Relaxed structures: I41/amd Sn(101) on P42/mnm V8N(100)

4 cells of Sn(101) on 3 of V8N(100), with [1-1-1] along [001]; the film is strained by +1.5% and −2.5% in the plane and +0.9% along its normal. The learned potential PET-MAD placed the film on the substrate, for up to three pairs of terminations. DFT then relaxed up to 6 Å on each side of the interface, with the rest of the substrate held and the rest of the film rigid, and the same atoms of each slab alone.

The interface (N9Sn40V72), relaxed in r2SCAN+rVV10:
121
Lattice="-8.8615 0 0 -2.9538 -8.6726 0 0 0 38.4" pbc="T T F"
V -8.867 -1.498 6.596
V -5.913 -1.498 6.596
V -2.96 -1.498 6.596
V -7.386 -3.303 7.009
V -4.432 -3.303 7.009
V -1.478 -3.303 7.009
V -8.864 -5.374 7.081
V -5.91 -5.374 7.081
V -2.956 -5.374 7.081
V -10.341 -7.516 7.236
V -7.387 -7.516 7.236
V -4.433 -7.516 7.236
N -8.866 -0.054 7.832
N -5.912 -0.054 7.832
N -2.958 -0.054 7.832
V -7.388 -0.99 8.917
V -4.434 -0.99 8.917
V -1.481 -0.99 8.917
V -8.861 -3.197 9.015
V -5.908 -3.197 9.015
V -2.954 -3.197 9.015
V -10.339 -5.321 9.104
V -7.386 -5.321 9.104
V -4.432 -5.321 9.104
V -8.863 -7.369 9.306
V -5.909 -7.369 9.306
V -2.955 -7.369 9.306
V -7.385 -2.964 10.963
V -4.431 -2.964 10.963
V -1.477 -2.964 10.963
V -8.86 -0.988 11.185
V -5.906 -0.988 11.185
V -2.952 -0.988 11.185
V -10.338 -7.572 11.302
V -7.385 -7.572 11.302
V -4.431 -7.572 11.302
V -8.861 -5.314 11.319
V -5.908 -5.314 11.319
V -2.954 -5.314 11.319
N -7.385 -4.336 12.297
N -4.431 -4.336 12.297
N -1.477 -4.336 12.297
V -8.86 -3.355 13.279
V -5.907 -3.355 13.271
V -2.953 -3.355 13.287
V -7.381 -1.1 13.298
V -4.417 -1.103 13.307
V -1.47 -1.103 13.308
V -8.851 -7.694 13.405
V -5.898 -7.705 13.406
V -2.95 -7.691 13.415
V -7.381 -5.706 13.631
V -4.423 -5.699 13.644
V -10.336 -5.685 13.669
V -8.858 -1.363 15.297
V -5.896 -1.357 15.275
V -2.932 -1.372 15.314
V -5.874 -5.482 15.524
V -7.382 -3.348 15.503
V -4.417 -3.35 15.521
V -8.908 -5.471 15.597
V -2.923 -5.473 15.641
V -1.472 -3.354 15.552
V -10.332 -7.719 15.661
V -7.357 -7.729 15.651
V -4.422 -7.724 15.67
N -8.859 -0.021 16.705
N -5.881 -0.011 16.695
N -2.929 -0.009 16.733
V -7.367 -5.438 17.316
V -4.453 -5.389 17.473
V -7.361 -1.083 17.467
V -4.405 -1.109 17.507
V -1.46 -1.12 17.573
V -8.819 -3.303 17.658
V -5.99 -3.312 17.659
V -2.976 -3.301 17.669
V -10.316 -5.368 17.865
V -8.787 -7.322 18.018
V -2.984 -7.345 18.036
V -5.881 -7.318 18.064
Sn -7.95 -5.254 19.89
Sn -4.55 -2.673 19.937
Sn -3.557 -5.449 20.046
Sn -1.48 -3.039 20.007
Sn -7.416 -2.262 19.967
Sn -4.364 -8.598 20.145
Sn -7.312 -8.425 20.156
Sn -10.264 -7.755 20.265
Sn -7.008 -6.319 22.572
Sn -2.338 -6.31 22.719
Sn -3.299 -2.243 22.681
Sn -7.793 -1.925 22.855
Sn -1.184 -0.075 23.129
Sn -4.731 -4.699 23.634
Sn -9.048 -4.515 23.646
Sn -5.377 -0.276 23.596
Sn -10.213 -7.448 25.463
Sn -5.783 -7.448 25.463
Sn -6.521 -3.112 25.463
Sn -2.09 -3.112 25.463
Sn -8.001 -5.59 26.334
Sn -3.57 -5.59 26.334
Sn -8.74 -1.254 26.334
Sn -4.309 -1.254 26.334
Sn -9.025 -8.433 28.267
Sn -4.594 -8.433 28.267
Sn -9.763 -4.097 28.267
Sn -5.332 -4.097 28.267
Sn -6.81 -6.574 29.201
Sn -2.379 -6.574 29.201
Sn -7.548 -2.238 29.201
Sn -3.118 -2.238 29.201
Sn -8.704 -4.981 31.044
Sn -4.273 -4.981 31.044
Sn -5.011 -0.645 31.044
Sn -0.581 -0.645 31.044
Sn -10.141 -7.498 31.906
Sn -5.711 -7.498 31.906
Sn -6.449 -3.162 31.906
Sn -2.018 -3.162 31.906

The strained slab of I41/amd Sn(101) alone (Sn40), relaxed in r2SCAN+rVV10:
40
Lattice="-8.8615 0 0 -2.9538 -8.6726 0 0 0 25.6" pbc="T T F"
Sn -7.904 -5.678 6.938
Sn -3.474 -5.678 6.932
Sn -4.211 -1.344 6.93
Sn -8.647 -1.338 6.951
Sn -9.317 -8.198 7.716
Sn -4.898 -8.193 7.714
Sn -10.062 -3.862 7.715
Sn -5.628 -3.862 7.717
Sn -6.754 -6.652 9.6
Sn -2.323 -6.655 9.594
Sn -7.488 -2.321 9.601
Sn -3.063 -2.317 9.595
Sn -9.003 -4.775 10.466
Sn -4.567 -4.774 10.467
Sn -5.307 -0.437 10.468
Sn -0.876 -0.438 10.462
Sn -10.061 -7.613 12.375
Sn -5.631 -7.613 12.375
Sn -6.369 -3.276 12.375
Sn -1.938 -3.276 12.375
Sn -7.849 -5.755 13.245
Sn -3.418 -5.755 13.245
Sn -8.588 -1.418 13.245
Sn -4.157 -1.418 13.245
Sn -8.873 -8.598 15.179
Sn -4.442 -8.598 15.179
Sn -9.611 -4.261 15.179
Sn -5.18 -4.261 15.179
Sn -11.089 -6.739 16.112
Sn -6.658 -6.739 16.112
Sn -7.396 -2.402 16.112
Sn -2.966 -2.402 16.112
Sn -8.552 -5.146 17.956
Sn -4.121 -5.146 17.956
Sn -4.859 -0.81 17.956
Sn -0.429 -0.81 17.956
Sn -9.989 -7.663 18.818
Sn -5.559 -7.663 18.818
Sn -6.297 -3.327 18.818
Sn -1.866 -3.327 18.818

The interface (N9Sn40V72), relaxed in r2SCAN+rVV10:
121
Lattice="-8.8615 0 0 -2.9538 -8.6726 0 0 0 40.32" pbc="T T F"
V -10.341 -7.615 7.382
V -7.387 -7.615 7.382
V -4.433 -7.615 7.382
V -8.864 -5.462 7.424
V -5.911 -5.462 7.424
V -2.957 -5.462 7.424
N -7.389 -4.228 7.948
N -4.435 -4.228 7.948
N -1.481 -4.228 7.948
V -8.864 -3.414 9.057
V -5.91 -3.414 9.057
V -2.956 -3.414 9.057
V -7.39 -1.101 9.054
V -4.436 -1.101 9.054
V -1.482 -1.101 9.054
V -8.863 -7.652 9.267
V -5.909 -7.652 9.267
V -2.955 -7.652 9.267
V -10.339 -5.615 9.446
V -7.385 -5.615 9.446
V -4.431 -5.615 9.446
V -8.861 -1.339 11.014
V -5.908 -1.339 11.014
V -2.954 -1.339 11.014
V -7.384 -3.315 11.279
V -4.43 -3.315 11.279
V -1.476 -3.315 11.279
V -10.339 -7.681 11.442
V -7.385 -7.681 11.442
V -4.431 -7.681 11.442
V -8.862 -5.413 11.421
V -5.908 -5.413 11.421
V -2.954 -5.413 11.421
N -5.908 0 12.395
N -2.954 0 12.395
N 0 0 12.395
V -8.861 -3.236 13.391
V -5.908 -3.236 13.391
V -2.954 -3.236 13.391
V -7.385 -0.978 13.373
V -4.431 -0.978 13.373
V -1.477 -0.978 13.373
V -10.338 -5.332 13.496
V -7.385 -5.332 13.496
V -4.431 -5.332 13.496
V -8.861 -7.311 13.757
V -5.908 -7.311 13.757
V -2.954 -7.311 13.757
V -7.378 -2.975 15.346
V -4.422 -2.993 15.345
V -1.465 -2.97 15.346
V -8.859 -0.96 15.635
V -5.899 -0.958 15.603
V -10.338 -7.54 15.739
V -7.358 -7.539 15.742
V -8.845 -5.328 15.749
V -2.95 -5.338 15.74
V -2.935 -0.963 15.651
V -4.425 -7.546 15.781
V -5.904 -5.342 15.776
N -10.303 -4.35 16.687
N -4.403 -4.368 16.718
N -7.351 -4.328 16.716
V -2.908 -3.258 17.542
V -8.826 -3.267 17.614
V -5.867 -3.225 17.556
V -8.824 -7.671 17.721
V -7.319 -1.093 17.726
V -4.36 -1.105 17.695
V -2.857 -7.677 17.842
V -1.415 -1.083 17.806
V -6.004 -7.635 17.919
V -4.403 -5.642 18.159
V -10.386 -5.541 18.152
V -7.476 -5.521 18.183
V -4.097 -3.561 19.576
V -10 -3.598 19.737
V -5.752 -0.96 19.687
V -6.889 -3.159 19.798
V -8.738 -1.626 19.786
V -3.029 -1.513 19.874
Sn -4.31 -8.029 20.104
Sn -9.041 -6.792 20.247
Sn -5.981 -5.64 20.525
Sn -2.828 -5.625 20.873
Sn -7.052 -8.331 21.875
Sn -8.375 -4.179 21.944
Sn -4.847 -2.626 21.882
Sn -7.352 -0.819 22.06
Sn -1.617 -1.853 22.262
Sn -2.442 -6.607 23.657
Sn -6.397 -5.98 23.81
Sn -7.449 -2.583 24.395
Sn -4.657 -8.37 24.537
Sn -8.764 -7.933 24.505
Sn -10.184 -3.951 24.551
Sn -4.619 -3.47 24.595
Sn -8.048 -5.436 26.559
Sn -3.618 -5.436 26.559
Sn -8.787 -1.1 26.559
Sn -4.356 -1.1 26.559
Sn -10.261 -7.294 27.429
Sn -5.83 -7.294 27.429
Sn -6.568 -2.958 27.429
Sn -2.138 -2.958 27.429
Sn -9.237 -4.451 29.362
Sn -4.806 -4.451 29.362
Sn -5.545 -0.115 29.362
Sn -1.114 -0.115 29.362
Sn -7.021 -6.31 30.296
Sn -2.59 -6.31 30.296
Sn -7.76 -1.974 30.296
Sn -3.329 -1.974 30.296
Sn -9.558 -7.903 32.139
Sn -5.127 -7.903 32.139
Sn -5.866 -3.567 32.139
Sn -1.435 -3.567 32.139
Sn -8.12 -5.386 33.001
Sn -3.69 -5.386 33.001
Sn -8.859 -1.049 33.001
Sn -4.428 -1.049 33.001

The interface (N9Sn40V72), relaxed in r2SCAN+rVV10:
121
Lattice="-8.8615 0 0 -2.9538 -8.6726 0 0 0 40.32" pbc="T T F"
V -8.869 -7.437 7.063
V -5.915 -7.437 7.063
V -2.961 -7.437 7.063
V -10.335 -5.486 7.154
V -7.381 -5.486 7.154
V -4.427 -5.486 7.154
V -8.865 -1.244 8.505
V -5.911 -1.244 8.505
V -2.958 -1.244 8.505
V -7.384 -3.234 8.88
V -4.43 -3.234 8.88
V -1.476 -3.234 8.88
V -10.341 -7.575 9.057
V -7.387 -7.575 9.057
V -4.433 -7.575 9.057
V -8.861 -5.41 9.059
V -5.907 -5.41 9.059
V -2.954 -5.41 9.059
N -8.864 -0.041 9.967
N -5.911 -0.041 9.967
N -2.957 -0.041 9.967
V -8.86 -3.175 10.936
V -5.906 -3.175 10.936
V -2.952 -3.175 10.936
V -7.388 -0.99 10.937
V -4.434 -0.99 10.937
V -1.48 -0.99 10.937
V -10.338 -5.297 11.109
V -7.384 -5.297 11.109
V -4.431 -5.297 11.109
V -8.863 -7.334 11.334
V -5.909 -7.334 11.334
V -2.956 -7.334 11.334
V -7.385 -2.975 12.933
V -4.431 -2.975 12.933
V -1.477 -2.975 12.933
V -8.861 -0.995 13.194
V -5.908 -0.995 13.194
V -2.954 -0.995 13.194
V -10.338 -7.572 13.299
V -7.385 -7.572 13.299
V -4.431 -7.572 13.299
V -8.861 -5.314 13.317
V -5.908 -5.314 13.317
V -2.954 -5.314 13.317
N -7.384 -4.322 14.288
N -4.426 -4.324 14.289
N -1.475 -4.323 14.287
V -8.864 -3.377 15.291
V -5.906 -3.378 15.287
V -2.951 -3.38 15.296
V -7.377 -1.117 15.3
V -4.419 -1.123 15.303
V -1.468 -1.12 15.303
V -8.848 -7.708 15.376
V -5.901 -7.713 15.367
V -2.937 -7.703 15.361
V -10.322 -5.698 15.617
V -7.373 -5.698 15.619
V -4.427 -5.703 15.616
V -8.852 -1.409 17.285
V -5.886 -1.393 17.264
V -2.939 -1.414 17.291
V -5.929 -5.473 17.541
V -2.917 -5.44 17.495
V -7.354 -3.381 17.538
V -10.316 -7.753 17.585
V -7.375 -7.758 17.625
V -4.429 -7.777 17.59
V -8.812 -5.449 17.552
V -4.418 -3.406 17.551
V -1.446 -3.385 17.576
N -5.889 -8.614 18.634
N -2.943 -8.596 18.603
N -8.857 -8.608 18.655
V -7.396 -0.958 19.403
V -4.447 -0.971 19.426
V -1.464 -0.885 19.513
V -8.583 -3.199 19.635
V -3.036 -3.157 19.641
V -5.832 -3.258 19.721
Sn -4.411 -5.729 19.775
Sn -10.298 -5.49 19.851
Sn -7.342 -5.682 20.038
Sn -2.764 -7.88 21.441
Sn -1.322 -2.722 21.759
Sn -6.163 -1.561 21.773
Sn -3.218 -0.109 21.758
Sn -4.164 -3.865 22.192
Sn -8.065 -6.373 23.128
Sn -3.6 -6.424 23.895
Sn -6.774 -0.098 24.295
Sn -9.047 -2.211 24.36
Sn -4.734 -2.239 24.605
Sn -2.364 -0.278 24.581
Sn -6.07 -5.134 24.943
Sn -10.101 -5.011 24.94
Sn -11.282 -7.732 26.84
Sn -6.851 -7.732 26.84
Sn -7.59 -3.396 26.84
Sn -3.159 -3.396 26.84
Sn -9.07 -5.874 27.71
Sn -4.639 -5.874 27.71
Sn -5.378 -1.538 27.71
Sn -0.947 -1.538 27.71
Sn -6.401 -4.381 29.644
Sn -1.97 -4.381 29.644
Sn -7.139 -0.044 29.644
Sn -2.709 -0.044 29.644
Sn -7.878 -6.858 30.577
Sn -3.448 -6.858 30.577
Sn -8.617 -2.522 30.577
Sn -4.186 -2.522 30.577
Sn -9.772 -5.265 32.421
Sn -5.342 -5.265 32.421
Sn -6.08 -0.929 32.421
Sn -1.649 -0.929 32.421
Sn -11.21 -7.783 33.282
Sn -6.779 -7.783 33.282
Sn -7.518 -3.446 33.282
Sn -3.087 -3.446 33.282
